Relaxed point defects in Cu2ZnGeTe4 (I-4)

Each is one defect in a periodic cell, named by the atoms that it adds and removes. Nearby atoms may have rearranged, and its site needn't be the most stable one. Unless it was free, the lattice is the bulk crystal's, which may come from another functional.

Ge in place of one Te atom (Cu12Ge7Te23Zn6, charge -2), relaxed in r2SCAN+rVV10:
48
Lattice="2.9957 -8.987 -5.9614 2.9957 8.987 -5.9614 8.987 -2.9957 5.9614" pbc="T T T"
Cu 6.011 0.082 -11.802
Cu 6.018 -3 -8.957
Te 7.542 -1.548 -7.492
Te 4.53 1.547 -7.468
Te 4.541 -4.422 -7.427
Cu 3.016 -3.006 -5.967
Cu 8.998 -2.986 -5.982
Zn 6.02 -0.052 -5.998
Cu 3.037 2.986 -5.986
Zn 5.824 -6.078 -5.756
Ge 4.305 -7.467 -4.542
Te 7.552 -4.474 -4.505
Te 13.54 -4.512 -4.499
Te 4.421 -1.487 -4.46
Te 10.444 -1.517 -4.499
Te 7.584 1.48 -4.537
Te 4.467 4.474 -4.502
Ge 5.815 -8.829 -3.191
Cu 3.055 -6.065 -3.09
Cu 8.978 -5.979 -2.972
Ge 6.002 -3.007 -2.975
Ge 11.997 -3.017 -2.986
Cu 9.006 0.001 -3
Ge 6.003 2.938 -2.977
Cu 8.99 5.991 -2.976
Cu 3.02 0.016 -2.918
Te 10.503 -10.579 -1.475
Te 7.452 -7.464 -1.533
Te 4.47 -4.584 -1.506
Te 10.485 -4.552 -1.458
Te 7.487 -1.41 -1.478
Te 10.51 1.44 -1.496
Te 7.496 4.544 -1.486
Te 1.475 -1.323 -1.365
Te 4.442 1.506 -1.389
Zn 8.977 -8.985 -0.07
Cu 6.016 -5.986 -0.043
Zn 3.028 -2.957 -0.005
Zn 8.98 -2.973 0.014
Cu 5.95 -0.014 -0.01
Zn 8.97 2.966 -0.008
Te 10.556 -7.533 1.443
Te 7.424 -4.502 1.467
Te 4.534 -1.484 1.525
Te 10.574 -1.477 1.484
Te 7.405 1.476 1.484
Ge 9.067 -5.957 2.978
Ge 9.002 0.017 3.013

Ge in place of one Cu atom (Cu11Ge7Te24Zn6, charge +3), relaxed in r2SCAN+rVV10:
48
Lattice="2.9957 -8.987 -5.9614 2.9957 8.987 -5.9614 8.987 -2.9957 5.9614" pbc="T T T"
Ge 5.998 -0.016 -11.902
Cu 6.054 -2.992 -8.922
Ge 9.023 -0.093 -8.873
Cu 5.933 3.006 -8.947
Te 4.479 -4.387 -7.445
Te 7.471 -1.574 -7.373
Te 4.506 1.578 -7.406
Zn 6.051 -5.925 -6.083
Cu 3.009 3.017 -5.967
Cu 8.974 -3.032 -5.944
Zn 5.974 0.01 -5.914
Zn 11.901 0.026 -5.868
Zn 6.055 5.94 -5.882
Te 7.537 -4.51 -4.47
Te 4.405 -1.51 -4.47
Te 10.368 -1.523 -4.471
Te 7.566 1.504 -4.495
Te 4.432 4.478 -4.481
Te 4.493 -7.414 -4.43
Te 13.473 -4.571 -4.414
Cu 8.988 -5.987 -2.97
Ge 5.986 -2.992 -2.984
Cu 8.948 -0.006 -2.979
Cu 3.012 0.054 -2.999
Ge 6.015 2.988 -3.004
Ge 11.874 2.954 -3.044
Cu 9.004 5.938 -2.998
Ge 11.94 -2.907 -2.918
Te 1.559 -1.473 -1.553
Te 10.432 -10.509 -1.523
Te 7.485 -7.419 -1.486
Te 4.481 -4.564 -1.504
Te 10.496 -4.564 -1.489
Te 7.458 -1.424 -1.477
Te 4.526 1.436 -1.488
Te 10.475 1.391 -1.483
Te 7.466 4.568 -1.482
Zn 8.977 -2.985 -0.06
Zn 8.93 2.944 -0.103
Cu 5.973 -6 -0.029
Cu 11.98 -5.973 -0.002
Cu 6.007 0.026 0.003
Te 7.408 -4.49 1.411
Te 10.566 -1.509 1.417
Te 10.54 -7.455 1.456
Te 4.611 -1.482 1.485
Te 7.423 1.496 1.492
Ge 9.082 0.03 2.907

Zn in place of one Cu atom (Cu31Ge16Te64Zn17, charge +1), relaxed in r2SCAN+rVV10:
128
Lattice="0 -11.9826 -11.9229 -11.9826 0 -11.9229 11.9826 0 -11.9229" pbc="T T T"
Te -1.499 -10.405 -31.258
Cu 2.994 -8.988 -29.801
Te -4.425 -10.485 -28.328
Te 1.565 -10.48 -28.325
Te -1.564 -7.49 -28.327
Ge -0.007 -8.992 -26.822
Ge 5.983 -8.989 -26.822
Cu 2.994 -5.996 -26.83
Te -7.469 -10.552 -25.325
Te -1.494 -10.553 -25.314
Te 4.493 -10.549 -25.314
Te -4.503 -7.425 -25.316
Te 1.489 -7.428 -25.32
Te -1.494 -4.577 -25.313
Cu -5.98 -11.98 -23.845
Zn -2.997 -8.989 -23.848
Zn 2.99 -8.987 -23.843
Zn 8.949 -8.952 -23.8
Cu -5.991 -5.992 -23.843
Cu 0.002 -6.002 -23.842
Cu 5.99 -5.99 -23.841
Zn 3.016 -3.032 -23.805
Te -4.557 -10.487 -22.368
Te 1.429 -10.488 -22.37
Te 7.397 -10.488 -22.371
Te -7.419 -7.487 -22.367
Te -1.43 -7.491 -22.372
Te 4.556 -7.483 -22.371
Te -4.564 -4.5 -22.364
Te 1.429 -4.514 -22.361
Te -10.504 -10.442 -22.322
Te -1.481 -1.541 -22.322
Cu -5.99 -8.991 -20.867
Cu 0.001 -8.989 -20.87
Cu 5.982 -8.979 -20.863
Ge -2.993 -6.001 -20.867
Ge 3.003 -6 -20.851
Ge 8.976 -5.986 -20.851
Ge 8.964 -11.938 -20.835
Cu 11.963 -8.965 -20.848
Cu 0.019 -3.018 -20.847
Ge 3.018 -0.045 -20.837
Te -7.503 -10.419 -19.356
Te -1.511 -10.416 -19.363
Te 4.485 -10.422 -19.358
Te -4.49 -7.555 -19.355
Te 1.501 -7.558 -19.355
Te 7.49 -7.556 -19.351
Te -10.474 -7.548 -19.35
Te -7.496 -4.428 -19.357
Te 4.488 -4.426 -19.354
Te -4.483 -1.562 -19.355
Te -1.51 -4.435 -19.349
Te 1.497 -1.576 -19.336
Zn -0.002 -11.981 -17.909
Zn 5.99 -11.978 -17.884
Cu -2.997 -8.987 -17.884
Cu 3.001 -8.984 -17.888
Cu 8.98 -8.978 -17.87
Zn -5.993 -5.991 -17.886
Zn 0.004 -5.992 -17.882
Zn 5.989 -5.99 -17.882
Zn 11.977 -5.99 -17.884
Cu -2.995 -2.994 -17.878
Cu 3.001 -3.004 -17.871
Cu 8.977 -2.999 -17.89
Zn -0.001 0 -17.867
Zn 5.989 -0.004 -17.885
Te -4.435 -10.476 -16.413
Te 1.572 -10.492 -16.425
Te -7.556 -7.493 -16.41
Te -1.568 -7.494 -16.409
Te 4.423 -7.49 -16.409
Te -10.415 -4.491 -16.409
Te -4.427 -4.492 -16.411
Te 1.564 -4.494 -16.403
Te 7.557 -4.492 -16.408
Te -7.548 -1.51 -16.412
Te -1.565 -1.504 -16.402
Te 4.426 -1.5 -16.406
Cu 3.016 -11.967 -14.926
Ge 0.037 -8.966 -14.933
Ge 5.997 -8.98 -14.913
Cu -2.993 -5.989 -14.908
Cu 3.002 -5.988 -14.905
Cu 8.979 -5.998 -14.908
Ge -5.982 -2.997 -14.899
Ge 0.007 -2.993 -14.899
Ge 5.983 -3.007 -14.911
Ge 11.94 -3.021 -14.936
Cu -2.994 -0.001 -14.903
Cu 2.996 -0.001 -14.904
Cu 8.965 -0.019 -14.925
Te -1.547 -10.496 -13.435
Te -4.506 -7.417 -13.4
Te 1.487 -7.407 -13.39
Te -7.482 -4.564 -13.398
Te -1.492 -4.555 -13.397
Te 4.499 -4.56 -13.39
Te -10.445 -1.486 -13.44
Te -4.495 -1.434 -13.391
Te 1.491 -1.428 -13.392
Te 7.465 -1.433 -13.401
Zn 3.027 -8.963 -11.968
Zn 8.95 -3.024 -11.965
Cu -0.006 -5.982 -11.918
Zn -2.992 -2.996 -11.92
Zn 2.992 -2.994 -11.926
Cu -0.001 0 -11.919
Cu 5.978 -0.005 -11.923
Te -7.405 -1.499 -10.454
Te -1.435 -7.472 -10.438
Te -4.557 -4.499 -10.447
Te 1.428 -4.494 -10.449
Te -1.428 -1.495 -10.448
Te 4.556 -1.499 -10.446
Ge 2.994 -5.987 -8.947
Cu -5.986 -3.003 -8.944
Cu -0.001 -2.997 -8.946
Cu 5.99 -2.994 -8.943
Ge -2.994 -0.004 -8.948
Ge 2.994 0 -8.948
Te -1.506 -4.426 -7.432
Te -4.491 -1.56 -7.437
Te 1.506 -1.566 -7.438
Cu 2.995 -2.996 -5.962
Te -1.577 -1.49 -4.504
Zn -0.002 0 -0.002

Ge in place of one Zn atom (Cu32Ge17Te64Zn15, charge +2), relaxed in r2SCAN+rVV10:
128
Lattice="0 -11.9826 -11.9229 -11.9826 0 -11.9229 11.9826 0 -11.9229" pbc="T T T"
Te -1.532 -10.377 -31.307
Cu -3.005 -8.978 -29.783
Te -4.452 -10.477 -28.33
Te 1.598 -10.467 -28.3
Te -1.569 -7.467 -28.338
Cu -3.008 -11.95 -26.818
Ge -0.058 -8.944 -26.782
Te -1.498 -10.551 -25.29
Te -7.478 -10.547 -25.322
Te 4.491 -10.54 -25.321
Te -4.495 -7.411 -25.313
Te 1.499 -7.416 -25.31
Te -1.485 -4.559 -25.323
Cu -5.978 -11.977 -23.853
Cu 0.001 -11.979 -23.822
Zn -3.004 -8.969 -23.829
Zn 2.994 -8.988 -23.828
Cu -5.989 -5.987 -23.841
Cu 0.002 -5.979 -23.835
Te -10.554 -10.482 -22.392
Te -4.557 -10.486 -22.365
Te 1.434 -10.487 -22.358
Te 7.416 -10.476 -22.38
Te -7.415 -7.488 -22.374
Te -1.423 -7.479 -22.363
Te 4.561 -7.476 -22.369
Te -4.56 -4.489 -22.372
Te 1.445 -4.487 -22.366
Te -1.416 -1.498 -22.395
Ge -2.987 -11.971 -20.86
Ge -8.934 -11.927 -20.914
Cu -11.951 -8.977 -20.873
Cu -5.978 -8.974 -20.873
Cu 0.001 -8.986 -20.863
Cu 5.986 -8.987 -20.872
Ge -8.97 -5.987 -20.874
Ge -3.006 -5.993 -20.873
Ge 2.993 -5.997 -20.856
Cu -0.021 -3.001 -20.872
Te -7.469 -10.413 -19.351
Te -1.498 -10.414 -19.351
Te 4.481 -10.415 -19.363
Te -4.482 -7.553 -19.353
Te 7.494 -7.558 -19.363
Te -10.476 -7.532 -19.354
Te -7.496 -4.425 -19.354
Te -1.502 -4.444 -19.356
Te 4.495 -4.422 -19.364
Te 1.539 -1.602 -19.383
Te 1.509 -7.562 -19.349
Te -4.506 -1.566 -19.348
Zn 0.002 -11.981 -17.884
Zn 5.964 -11.975 -17.886
Cu -8.981 -8.985 -17.903
Cu -2.989 -8.984 -17.884
Cu 2.999 -8.99 -17.879
Zn -5.991 -5.991 -17.892
Zn -0.005 -6.013 -17.885
Zn 5.995 -5.989 -17.866
Cu -2.993 -2.994 -17.896
Cu 3.013 -3.002 -17.858
Ge 0.003 0.001 -17.896
Te -4.412 -10.478 -16.411
Te 1.569 -10.483 -16.412
Te -7.562 -7.497 -16.401
Te -1.563 -7.497 -16.403
Te 4.428 -7.495 -16.41
Te -10.411 -4.483 -16.402
Te -4.413 -4.489 -16.401
Te 1.571 -4.51 -16.415
Te 7.561 -4.481 -16.41
Te -7.563 -1.503 -16.411
Te -1.594 -1.509 -16.372
Te 4.457 -1.502 -16.406
Cu 3 -11.978 -14.911
Ge -5.982 -8.991 -14.909
Ge 0.011 -8.989 -14.91
Ge 5.989 -8.968 -14.889
Cu -8.985 -5.985 -14.904
Cu -2.99 -6.001 -14.9
Cu 3.007 -5.998 -14.903
Cu 8.981 -5.98 -14.903
Ge -5.993 -2.994 -14.911
Ge 0.063 -3.035 -14.855
Ge 6 -3.01 -14.888
Cu 3.01 -0.026 -14.898
Te -1.487 -10.55 -13.407
Te -4.503 -7.421 -13.393
Te 1.489 -7.418 -13.401
Te -7.474 -4.562 -13.396
Te -1.496 -4.564 -13.385
Te 4.498 -4.562 -13.39
Te -10.488 -1.43 -13.407
Te -4.487 -1.441 -13.4
Te 1.5 -1.421 -13.368
Te 7.483 -1.428 -13.399
Cu 0.007 -11.978 -11.943
Zn -2.99 -8.992 -11.945
Zn 3.004 -8.971 -11.941
Cu -5.989 -5.991 -11.919
Cu 0.004 -6 -11.911
Zn -8.988 -2.993 -11.947
Zn -2.989 -2.99 -11.903
Zn 3.01 -3.002 -11.907
Zn 8.982 -3.005 -11.941
Cu 5.984 -0.001 -11.927
Te -7.406 -1.508 -10.462
Te -1.436 -7.497 -10.444
Te -4.552 -4.508 -10.446
Te 1.433 -4.498 -10.443
Te -1.427 -1.493 -10.435
Te 4.566 -1.492 -10.439
Cu -5.976 -2.995 -8.95
Ge 8.946 -0.058 -8.99
Ge -2.983 -5.987 -8.934
Cu 0.007 -2.996 -8.941
Cu 5.988 -3.004 -8.945
Ge 2.994 -0.01 -8.936
Te -1.503 -4.417 -7.428
Te -4.475 -1.562 -7.44
Te 1.503 -1.564 -7.428
Zn 0.009 -5.963 -5.96
Cu -2.992 -2.989 -5.957
Cu 2.994 -2.996 -5.961
Zn -5.96 -0.005 -5.961
Te -1.562 -1.498 -4.488
Ge -0.002 -2.993 -2.987
Cu -2.991 -0.003 -2.987

Cu in place of one Zn atom (Cu33Ge16Te64Zn15, charge -1), relaxed in r2SCAN+rVV10:
128
Lattice="0 -11.9826 -11.9229 -11.9826 0 -11.9229 11.9826 0 -11.9229" pbc="T T T"
Ge -2.969 -11.941 -32.752
Cu -0.023 -9.006 -32.764
Te -1.456 -10.459 -31.219
Zn 5.978 -11.979 -29.812
Cu -2.974 -8.991 -29.824
Cu 2.989 -9.006 -29.783
Zn -0.003 -6.004 -29.805
Te 1.527 -10.529 -28.392
Te -4.411 -10.48 -28.34
Te -1.556 -7.503 -28.321
Cu 2.983 -11.964 -26.856
Ge 0.047 -9.016 -26.858
Ge 5.986 -8.988 -26.827
Cu -2.989 -5.998 -26.826
Te -1.483 -10.55 -25.343
Te 4.494 -10.555 -25.326
Te -7.486 -10.55 -25.314
Te -4.503 -7.429 -25.319
Te 1.489 -7.419 -25.318
Te -1.494 -4.554 -25.312
Zn -2.982 -8.999 -23.864
Zn 2.995 -8.983 -23.857
Zn -9 -9.002 -23.833
Zn 8.984 -8.988 -23.84
Cu 0.001 -5.988 -23.84
Zn -2.984 -2.979 -23.831
Cu 0 0 -23.828
Te -4.554 -10.487 -22.376
Te 1.43 -10.488 -22.379
Te 7.424 -10.494 -22.37
Te -7.427 -7.486 -22.371
Te -1.432 -7.489 -22.376
Te 4.562 -7.49 -22.37
Te -4.554 -4.499 -22.371
Te 1.426 -4.488 -22.363
Te -10.55 -10.497 -22.346
Te -1.433 -1.485 -22.345
Ge 2.997 -11.979 -20.873
Cu -5.993 -8.993 -20.872
Cu 0.002 -8.989 -20.872
Cu 5.996 -8.989 -20.868
Ge -8.996 -5.998 -20.859
Ge -2.984 -5.988 -20.861
Ge 2.997 -5.989 -20.872
Cu 0.028 -2.979 -20.839
Ge 2.968 -0.043 -20.829
Te -7.505 -10.424 -19.366
Te -1.505 -10.422 -19.36
Te 4.488 -10.42 -19.355
Te -4.488 -7.554 -19.36
Te 7.5 -7.558 -19.355
Te 1.5 -7.549 -19.36
Te -7.495 -4.429 -19.359
Te 4.479 -4.424 -19.356
Te -4.481 -1.558 -19.365
Te -10.477 -7.57 -19.347
Te -1.507 -4.414 -19.349
Te 1.452 -1.52 -19.293
Cu -2.997 -8.988 -17.883
Cu 2.994 -8.983 -17.884
Zn -5.992 -5.993 -17.882
Zn 0.004 -5.977 -17.883
Zn 5.991 -5.99 -17.894
Cu -8.983 -2.994 -17.884
Cu -2.991 -2.98 -17.864
Cu 2.975 -2.988 -17.902
Zn -5.978 -0.003 -17.887
Cu -0.004 0.001 -17.878
Te -1.529 -1.457 -16.469
Te -4.43 -10.485 -16.409
Te 1.565 -10.481 -16.406
Te -7.558 -7.495 -16.411
Te -1.563 -7.491 -16.413
Te 4.425 -7.486 -16.409
Te -10.415 -4.493 -16.413
Te -4.423 -4.492 -16.412
Te 1.557 -4.48 -16.399
Te 7.561 -4.499 -16.409
Te -7.55 -1.5 -16.407
Te 4.414 -1.504 -16.417
Ge -0.006 -8.988 -14.9
Ge 5.993 -8.996 -14.914
Cu -8.986 -5.995 -14.907
Cu -2.996 -5.993 -14.908
Cu 2.991 -5.987 -14.906
Ge -11.974 -3.001 -14.899
Ge -5.986 -3.002 -14.905
Ge -0.048 -2.972 -14.936
Ge 5.992 -2.991 -14.915
Cu -8.986 -0.003 -14.904
Cu -2.983 -0.025 -14.932
Te -1.491 -10.553 -13.388
Te -4.501 -7.426 -13.396
Te 1.492 -7.428 -13.392
Te -7.485 -4.558 -13.396
Te -1.492 -4.564 -13.395
Te 4.502 -4.554 -13.397
Te -10.493 -1.43 -13.388
Te -4.497 -1.43 -13.404
Te 1.479 -1.433 -13.422
Te 7.486 -1.433 -13.393
Cu -5.991 -5.991 -11.921
Cu -0.001 -5.995 -11.918
Cu 5.991 -5.991 -11.922
Zn -8.984 -2.995 -11.917
Zn -2.996 -2.999 -11.934
Zn 2.979 -2.984 -11.943
Cu -5.988 -0.002 -11.923
Cu 0.001 0.001 -11.937
Cu 5.989 0.001 -11.925
Te 1.433 -4.496 -10.452
Te -1.427 -1.496 -10.457
Te 4.555 -1.499 -10.456
Te -1.425 -7.495 -10.44
Te -4.56 -4.494 -10.447
Te -7.424 -1.49 -10.447
Ge -2.997 -5.998 -8.948
Cu -5.995 -2.996 -8.946
Cu 0 -2.997 -8.949
Cu 5.994 -2.993 -8.95
Ge -2.995 -0.008 -8.949
Te -1.502 -4.434 -7.437
Te -4.489 -1.564 -7.432
Te 1.505 -1.561 -7.437
Cu -2.993 -2.999 -5.961
Zn 0.001 0 -5.962
Te -1.561 -1.505 -4.483
Cu -2.994 -0.001 -2.983
